Relaxed crystal structures

Mg2RhH4 (Immm), relaxed in r2SCAN:
{"group": "Immm", "cell": {"a": 4.41, "b": 5.178, "c": 6.538}, "sites": [["Mg", "4i", 0, 0, 0.2338], ["Rh", "2b", 0, 0.5, 0.5], ["H", "4h", 0, 0.1857, 0.5], ["H", "4j", 0.5, 0, 0.2528]]}

Mg2Ni2H5 (P4/mmm), relaxed in r2SCAN:
{"group": "P4/mmm", "cell": {"a": 3.217, "c": 6.831}, "sites": [["Mg", "1a", 0, 0, 0], ["Mg", "1b", 0, 0, 0.5], ["Ni", "2h", 0.5, 0.5, 0.2396], ["H", "1c", 0.5, 0.5, 0], ["H", "4i", 0, 0.5, 0.2844]]}

Mg2Ni2H5 (P4/mmm), relaxed in PBEsol:
{"group": "P4/mmm", "cell": {"a": 3.244, "c": 6.687}, "sites": [["Mg", "1a", 0, 0, 0], ["Mg", "1b", 0, 0, 0.5], ["Ni", "2h", 0.5, 0.5, 0.2449], ["H", "1c", 0.5, 0.5, 0], ["H", "4i", 0, 0.5, 0.2791]]}

MgNi3H6 (R3), relaxed in r2SCAN:
{"group": "R3", "cell": {"a": 4.399, "c": 12.087}, "sites": [["Mg", "3a", 0, 0, 0], ["Ni", "3a", 0, 0, 0.2238], ["Ni", "3a", 0, 0, 0.4344], ["Ni", "3a", 0, 0, 0.7781], ["H", "9b", 0.0027, 0.3576, 0.1826], ["H", "9b", 0.1361, 0.8027, 0.3512]]}

MgNi3H6 (R-3m), relaxed in r2SCAN:
{"group": "R-3m", "cell": {"a": 6.045, "c": 6.376}, "sites": [["Mg", "3a", 0, 0, 0], ["Ni", "9e", 0.5, 0, 0], ["H", "18h", 0.1952, -0.1952, 0.0631]]}

BaMg2RhH8 (P-3m1), relaxed in r2SCAN:
{"group": "P-3m1", "cell": {"a": 4.605, "c": 7.194}, "sites": [["Ba", "1a", 0, 0, 0], ["Mg", "2d", "1/3", "2/3", 0.3742], ["Rh", "1b", 0, 0, 0.5], ["H", "2d", "1/3", "2/3", 0.1134], ["H", "6i", 0.1684, 0.8316, 0.6402]]}

BaMg2RhH8 (P42/mmc), relaxed in r2SCAN:
{"group": "P4_2/mmc", "cell": {"a": 4.959, "c": 10.708}, "sites": [["Ba", "2c", 0, 0.5, 0], ["Mg", "4i", 0, 0.5, 0.3599], ["Rh", "2e", 0, 0, 0.25], ["H", "4g", 0, 0, 0.0935], ["H", "8n", 0.2426, 0.2426, 0.25], ["H", "4k", 0.2494, 0.5, 0.5]]}

MgZr2H6 (P-3m1), relaxed in r2SCAN:
{"group": "P-3m1", "cell": {"a": 3.334, "c": 8.429}, "sites": [["Mg", "1a", 0, 0, 0], ["Zr", "2d", "1/3", "2/3", 0.3267], ["H", "2c", 0, 0, 0.2462], ["H", "2d", "1/3", "2/3", 0.0888], ["H", "2d", "1/3", "2/3", 0.5822]]}

NaMgRhH6 (P-31c), relaxed in r2SCAN:
{"group": "P-31c", "cell": {"a": 4.758, "c": 9.612}, "sites": [["Na", "2b", 0, 0, 0], ["Mg", "2c", "1/3", "2/3", 0.25], ["Rh", "2d", "2/3", "1/3", 0.25], ["H", "12i", 0.3941, 0.0594, 0.1451]]}
